Relaxed surfaces of CdInSnN3Ni9 (P3m1)

Miller indices refer to the conventional cell with roughly a = 5.4 Å, c = 6.6 Å. A slab's termination, or an adsorbate's site, needn't be the most stable one. Unless it was free, the lattice is the bulk crystal's, which may come from another functional.

A (01-11) slab (3 Cd, 3 In, 9 N, 27 Ni and 3 Sn atoms), relaxed in r2SCAN with the first 21 atoms held:
45
Lattice="5.4293 0 0 -2.7147 8.1287 0 0 0 23.9972" pbc="T T F"
In 2.715 2.615 5.719
Sn 0 5.474 5.692
Cd 0 0.048 5.814
Ni 0 2.84 6.052
Ni 2.715 5.358 6.058
Ni 0 8.065 6.077
N 2.715 0.025 7.886
Ni 1.346 1.361 7.875
Ni 4.084 1.361 7.875
N 0 2.728 7.874
Ni -1.338 4.095 7.858
Ni 1.338 4.095 7.858
N 2.715 5.405 7.873
Ni -1.352 6.768 7.894
Ni 1.352 6.768 7.894
Sn 0 0.025 9.777
Ni 0 2.7 9.788
Cd 2.715 2.737 9.775
In 0 5.397 9.811
Ni 2.715 5.473 9.787
Ni 0 8.116 9.789
N 2.715 0.005 11.714
Ni 1.347 1.359 11.732
Ni 4.082 1.359 11.732
N 0 2.74 11.701
Ni 1.366 4.071 11.736
Ni 4.063 4.071 11.736
N 2.715 5.425 11.715
Ni -1.378 6.805 11.672
Ni 1.378 6.805 11.672
Ni 2.715 0.077 13.629
Ni 0 2.704 13.63
Ni 2.715 5.399 13.633
Sn 2.715 2.731 13.65
Cd 0 5.463 13.664
In 2.715 8.117 13.659
Ni 1.369 1.387 15.446
Ni 4.061 1.387 15.446
Ni 1.398 4.036 15.46
Ni 4.031 4.036 15.46
N 2.715 5.447 15.546
Ni -1.39 6.828 15.494
Ni 1.39 6.828 15.494
N 0 2.745 15.558
N 0 8.121 15.553

A (01-11) slab with H added as an adsorbate (6 Cd, 1 H, 6 In, 18 N, 54 Ni and 6 Sn atoms), relaxed in r2SCAN with the first 48 atoms held:
91
Lattice="2.7147 8.1287 0 -10.8586 0 0 0 0 23.9972" pbc="T T F"
N -5.429 2.747 5.945
N 0 2.747 5.945
N -5.429 8.122 5.948
N 0 8.122 5.948
Ni -9.461 4.038 6.042
Ni -6.827 4.038 6.042
Ni -4.031 4.038 6.042
Ni -1.398 4.038 6.042
N -8.144 5.447 5.957
N -2.715 5.447 5.957
Ni -6.817 6.827 6.008
Ni -4.042 6.827 6.008
Ni -1.387 6.827 6.008
Ni 1.387 6.827 6.008
Ni -9.489 1.389 6.055
Ni -6.799 1.389 6.055
Ni -4.059 1.389 6.055
Ni -1.37 1.389 6.055
Cd -5.429 5.462 7.842
Cd 0 5.462 7.842
In -8.144 8.119 7.839
In -2.715 8.119 7.839
Ni -8.144 0.081 7.872
Ni -2.715 0.081 7.872
Sn -8.144 2.733 7.853
Ni -5.429 2.703 7.873
Sn -2.715 2.733 7.853
Ni 0 2.703 7.873
Ni -8.144 5.4 7.871
Ni -2.715 5.4 7.871
N -8.144 0.009 9.787
N -2.715 0.009 9.787
Ni -9.512 1.358 9.775
Ni -6.776 1.358 9.775
Ni -4.082 1.358 9.775
Ni -1.347 1.358 9.775
N -5.429 2.737 9.8
N 0 2.737 9.8
Ni -9.491 4.07 9.777
Ni -6.797 4.07 9.777
Ni -4.062 4.07 9.777
Ni -1.367 4.07 9.777
N -8.144 5.428 9.787
N -2.715 5.428 9.787
Ni -6.807 6.812 9.822
Ni -4.051 6.812 9.822
Ni -1.378 6.812 9.822
Ni 1.378 6.812 9.822
Sn -5.423 0.026 11.743
Sn -0.007 0.029 11.742
Cd -8.143 2.733 11.724
Ni -5.428 2.677 11.709
Cd -2.716 2.731 11.728
Ni 0 2.672 11.704
In -5.431 5.396 11.699
In 0.004 5.405 11.704
Ni -8.141 5.501 11.717
Ni -2.717 5.508 11.713
Ni -5.428 8.096 11.7
Ni -0.002 8.106 11.704
N -8.143 0.025 13.605
N -2.717 0.025 13.613
Ni -9.51 1.363 13.626
Ni -6.776 1.36 13.624
Ni -4.091 1.363 13.644
Ni -1.342 1.366 13.647
N -5.436 2.729 13.624
N 0.005 2.732 13.624
Ni -6.773 4.097 13.622
Ni -4.102 4.101 13.608
Ni -1.333 4.097 13.586
Ni 1.35 4.091 13.611
N -8.145 5.411 13.632
N -2.713 5.402 13.623
Ni -6.786 6.773 13.611
Ni -4.073 6.763 13.627
Ni -1.35 6.757 13.676
Ni 1.348 6.767 13.659
Ni -5.448 2.898 15.442
Ni 0.005 2.919 15.437
Ni -8.133 5.31 15.446
Ni -2.713 5.26 15.443
Ni -5.431 8.076 15.419
Ni -2.716 0.014 15.478
Cd -5.426 0.052 15.69
Cd -0.006 0.06 15.69
In -8.147 2.604 15.793
In -2.718 2.617 15.761
Sn -5.423 5.5 15.815
Sn 0 5.512 15.796
H -2.717 0.122 16.964

A (01-11) slab with H added as an adsorbate (6 Cd, 1 H, 6 In, 18 N, 54 Ni and 6 Sn atoms), relaxed in r2SCAN with the first 42 atoms held:
91
Lattice="2.7147 8.1287 0 -10.8586 0 0 0 0 23.9972" pbc="T T F"
In -8.144 2.615 5.719
In -2.715 2.615 5.719
Sn -5.429 5.474 5.692
Sn 0 5.474 5.692
Cd -5.429 0.048 5.814
Cd 0 0.048 5.814
Ni -5.429 2.84 6.052
Ni 0 2.84 6.052
Ni -8.144 5.358 6.058
Ni -2.715 5.358 6.058
Ni -5.429 8.065 6.077
Ni 0 8.065 6.077
N -8.144 0.025 7.886
N -2.715 0.025 7.886
Ni -9.513 1.361 7.875
Ni -6.775 1.361 7.875
Ni -4.084 1.361 7.875
Ni -1.346 1.361 7.875
N -5.429 2.728 7.874
N 0 2.728 7.874
Ni -6.768 4.095 7.858
Ni -4.091 4.095 7.858
Ni -1.338 4.095 7.858
Ni 1.338 4.095 7.858
N -8.144 5.405 7.873
N -2.715 5.405 7.873
Ni -6.781 6.768 7.894
Ni -4.078 6.768 7.894
Ni -1.352 6.768 7.894
Ni 1.352 6.768 7.894
Sn -5.429 0.025 9.777
Sn 0 0.025 9.777
Cd -8.144 2.737 9.775
Ni -5.429 2.7 9.788
Cd -2.715 2.737 9.775
Ni 0 2.7 9.788
In -5.429 5.397 9.811
In 0 5.397 9.811
Ni -8.144 5.473 9.787
Ni -2.715 5.473 9.787
Ni -5.429 8.116 9.789
Ni 0 8.116 9.789
N -8.143 0.011 11.718
N -2.716 0.015 11.714
Ni -9.511 1.357 11.737
Ni -6.774 1.358 11.733
Ni -4.087 1.359 11.741
Ni -1.347 1.36 11.741
N -5.431 2.734 11.705
N 0.001 2.732 11.7
Ni -1.384 4.05 11.724
Ni -9.473 4.051 11.722
Ni -6.794 4.066 11.741
Ni -4.066 4.065 11.737
N -8.138 5.426 11.712
N -2.721 5.425 11.711
Ni -6.804 6.811 11.677
Ni -4.053 6.811 11.677
Ni -1.394 6.821 11.666
Ni 1.393 6.824 11.669
Cd 0 5.466 13.523
Ni -8.144 0.09 13.635
Ni -2.713 0.096 13.633
Ni -5.427 2.696 13.636
Ni -0.005 2.684 13.634
Ni -8.135 5.401 13.631
Ni -2.724 5.412 13.631
Cd -5.43 5.466 13.648
Sn -8.161 2.75 13.675
Sn -2.699 2.762 13.675
In -2.702 8.1 13.691
In 2.702 8.092 13.694
Ni -9.493 1.397 15.438
Ni -6.799 1.392 15.439
Ni -4.052 1.391 15.433
Ni -1.373 1.396 15.443
Ni -6.823 4.06 15.444
N -2.714 0.021 15.549
Ni -4.037 4.067 15.454
Ni 1.289 4.148 15.523
Ni -1.287 4.154 15.521
N -8.132 5.451 15.543
N -2.726 5.455 15.543
Ni -6.8 6.797 15.498
Ni -4.058 6.802 15.489
N -8.145 0.001 15.553
N -5.429 2.741 15.556
N 0 2.725 15.553
Ni -1.271 6.714 15.553
Ni 1.271 6.709 15.553
H -0.002 5.47 15.927
